Relaxed structures: Pm-3m ScPt3(111) on Fm-3m Al(111)

1 cell of ScPt3(111) on 4 of Al(111), with [1-10] along [10-1]; the film is strained by +0.1% and +0.1% in the plane and +0.2% along its normal. The learned potential PET-MAD placed the film on the substrate, for up to three pairs of terminations. DFT then relaxed up to 6 Å on each side of the interface, with the rest of the substrate held and the rest of the film rigid, and the same atoms of each slab alone.

The interface (24 Al, 18 Pt and 6 Sc atoms), relaxed in r2SCAN+rVV10:
48
Lattice="5.6254 0 0 -2.8127 4.8717 0 0 0 38.4" pbc="T T F"
Al 1.405 0.803 6.667
Al 4.217 0.803 6.667
Al -0.002 3.239 6.667
Al 2.811 3.239 6.667
Al 0.002 1.62 8.986
Al 2.814 1.62 8.986
Al -1.405 4.056 8.986
Al 1.408 4.056 8.986
Al 0 0 11.282
Al 2.813 0 11.282
Al -1.406 2.436 11.282
Al 1.406 2.436 11.282
Al 1.406 0.812 13.579
Al 4.219 0.812 13.579
Al 0 3.248 13.579
Al 2.813 3.248 13.579
Al -0.005 1.636 15.869
Al 2.792 1.636 15.867
Al -1.413 4.064 15.892
Al 1.394 4.059 15.869
Al 2.806 0.011 18.154
Al 5.613 0.008 18.155
Al 1.395 2.442 18.163
Al 4.207 2.436 18.154
Pt 1.394 0.839 20.162
Pt 0.009 3.242 20.16
Pt 2.783 3.245 20.162
Sc 4.206 0.819 20.549
Pt 0.012 1.638 22.601
Pt 2.783 1.641 22.6
Pt 1.399 4.041 22.601
Sc -1.413 4.063 22.59
Pt 2.803 0.006 24.892
Pt 5.616 0.006 24.892
Sc 1.397 2.441 24.892
Pt 4.209 2.441 24.892
Pt 1.397 0.818 27.19
Sc 4.209 0.818 27.19
Pt -0.01 3.253 27.19
Pt 2.803 3.253 27.19
Pt -0.008 1.634 29.459
Pt 2.8 1.634 29.461
Sc -1.417 4.067 29.497
Pt 1.396 4.066 29.46
Pt -1.418 2.477 31.737
Pt -2.797 4.864 31.738
Pt -0.038 4.866 31.738
Sc 1.393 2.445 31.766

The strained slab of Pm-3m ScPt3(111) alone (18 Pt and 6 Sc atoms), relaxed in r2SCAN+rVV10:
24
Lattice="5.6254 0 0 -2.8127 4.8717 0 0 0 25.6" pbc="T T F"
Pt 1.421 0.783 7.12
Sc 4.231 0.803 7.053
Pt 2.843 3.246 7.119
Pt -0.016 3.255 7.123
Sc -1.405 4.056 9.334
Pt -0.002 1.615 9.381
Pt 2.815 1.619 9.381
Pt 1.411 4.061 9.381
Pt 2.806 0 11.651
Pt 5.618 0 11.651
Sc 1.399 2.436 11.651
Pt 4.212 2.436 11.651
Pt 1.399 0.812 13.949
Sc 4.212 0.812 13.949
Pt -0.007 3.248 13.949
Pt 2.806 3.248 13.949
Pt -0.005 1.629 16.219
Pt 2.802 1.628 16.22
Pt 1.399 4.061 16.22
Sc -1.415 4.062 16.257
Sc 1.396 2.439 18.526
Pt -1.415 2.472 18.497
Pt -2.795 4.859 18.497
Pt -0.036 4.861 18.497
